Relaxed structures from a DFT study of an adlayer of Cp on Cu(111)

They can include metastable forms and reference structures, such as a clean host or a free molecule. Learned potentials proposed many of the starting structures, and made any amorphous part.

A slab (C30Cu100H30), relaxed in rev-vdW-DF2 with the first 50 atoms held:
160
Lattice="12.7551 0 0 -6.3776 11.0463 0 0 0 25" pbc="T T F"
Cu 1.275 0.736 6
Cu 3.826 0.736 6
Cu 6.378 0.736 6
Cu 8.929 0.736 6
Cu 11.48 0.736 6
Cu 0 2.946 6
Cu 2.551 2.946 6
Cu 5.102 2.946 6
Cu 7.653 2.946 6
Cu 10.204 2.946 6
Cu -1.276 5.155 6
Cu 1.275 5.155 6
Cu 3.826 5.155 6
Cu 6.378 5.155 6
Cu 8.929 5.155 6
Cu -2.551 7.364 6
Cu 0 7.364 6
Cu 2.551 7.364 6
Cu 5.102 7.364 6
Cu 7.653 7.364 6
Cu -3.827 9.573 6
Cu -1.276 9.573 6
Cu 1.275 9.573 6
Cu 3.826 9.573 6
Cu 6.378 9.573 6
Cu 0 0 8.083
Cu 2.551 0 8.083
Cu 5.102 0 8.083
Cu 7.653 0 8.083
Cu 10.204 0 8.083
Cu -1.276 2.209 8.083
Cu 1.276 2.209 8.083
Cu 3.826 2.209 8.083
Cu 6.378 2.209 8.083
Cu 8.929 2.209 8.083
Cu -2.551 4.418 8.083
Cu 0 4.418 8.083
Cu 2.551 4.418 8.083
Cu 5.102 4.418 8.083
Cu 7.653 4.418 8.083
Cu -3.827 6.628 8.083
Cu -1.276 6.628 8.083
Cu 1.275 6.628 8.083
Cu 3.826 6.628 8.083
Cu 6.378 6.628 8.083
Cu -5.102 8.837 8.083
Cu -2.551 8.837 8.083
Cu 0 8.837 8.083
Cu 2.551 8.837 8.083
Cu 5.102 8.837 8.083
Cu 0.007 1.48 10.135
Cu 7.645 1.489 10.136
Cu 10.187 1.47 10.136
Cu -1.296 3.7 10.138
Cu -0.005 5.886 10.14
Cu -1.317 8.09 10.132
Cu -5.125 10.318 10.135
Cu 0.02 10.298 10.133
Cu -2.564 10.352 10.13
Cu 2.57 1.486 10.19
Cu 5.069 1.469 10.156
Cu 1.289 3.704 10.169
Cu 3.809 3.701 10.161
Cu 6.38 3.693 10.163
Cu 8.895 3.705 10.168
Cu -2.581 5.923 10.185
Cu 2.539 5.883 10.169
Cu 5.092 5.898 10.204
Cu 7.636 5.89 10.167
Cu -3.819 8.099 10.163
Cu 1.269 8.127 10.16
Cu 3.831 8.109 10.171
Cu 6.355 8.117 10.163
Cu 2.533 10.29 10.187
Cu 5.093 10.292 10.167
Cu 6.356 0.708 12.117
Cu 5.087 2.925 12.142
Cu -0.049 7.396 12.117
Cu -3.815 9.608 12.118
Cu -1.293 9.587 12.082
Cu 8.906 0.721 12.177
Cu 1.28 0.761 12.178
Cu 11.466 0.771 12.166
Cu 2.535 2.919 12.246
Cu 10.193 2.948 12.181
Cu -0.039 2.953 12.167
Cu -1.315 5.185 12.18
Cu 8.943 5.202 12.241
Cu 2.506 7.381 12.153
Cu 7.656 7.405 12.152
Cu 3.776 9.604 12.246
Cu 7.626 2.868 12.252
Cu 1.182 5.206 12.262
Cu 3.804 5.17 12.25
Cu 6.369 5.15 12.257
Cu 5.093 7.378 12.254
Cu 6.431 9.634 12.254
Cu 3.848 0.737 12.493
Cu -2.577 7.428 12.493
Cu 1.228 9.553 12.487
H 6.836 0.704 14.299
C 8.504 3.181 14.345
C 2.014 3.261 14.314
C 3.337 3.799 14.33
C 8.992 4.537 14.297
C 7.855 5.404 14.322
H -0.274 6.882 14.323
C 4.163 8.457 14.33
C 4.328 9.877 14.311
H -4.063 10.008 14.299
C 7.085 3.228 14.391
C 1.094 4.368 14.362
C 6.674 4.602 14.367
C 3.248 5.223 14.361
C 1.854 5.569 14.393
C 5.455 7.851 14.364
H -2.126 8.812 14.367
C 6.428 8.906 14.39
H -0.19 9.166 14.37
C 5.741 10.149 14.353
H -1.492 10.702 14.378
H 4.222 3.204 14.538
H 7.921 6.465 14.541
H 3.217 7.972 14.546
H 12.561 0.075 14.567
H 1.767 2.235 14.588
H 9.112 2.305 14.566
H 0.032 4.289 14.588
H -2.757 4.846 14.578
H 3.549 10.586 14.592
C 4.068 0.292 14.72
H 6.424 2.414 14.663
H 5.703 4.925 14.726
H 4.022 5.893 14.715
H 1.488 6.554 14.657
H 5.677 6.85 14.719
C -2.287 7.791 14.721
H 7.466 8.751 14.659
C 0.758 9.572 14.727
C -1.193 6.856 14.902
C -3.666 10.847 14.863
C 0.994 10.994 14.868
C 4.285 1.18 15.826
C -3.172 7.579 15.835
C 1.416 8.949 15.838
C 8.183 0.16 15.981
C 2.128 0.412 15.971
C -1.445 6.082 16.03
H 5.238 1.624 16.11
H 1.33 7.903 16.126
H -4.024 8.202 16.1
H 1.125 0.241 16.356
H 8.521 1.12 16.366
H -0.807 5.3 16.438
C 3.112 1.254 16.57
C -2.666 6.544 16.61
C 2.051 9.937 16.585
H 2.971 1.838 17.479
H -3.11 6.162 17.529
H 2.62 9.776 17.5
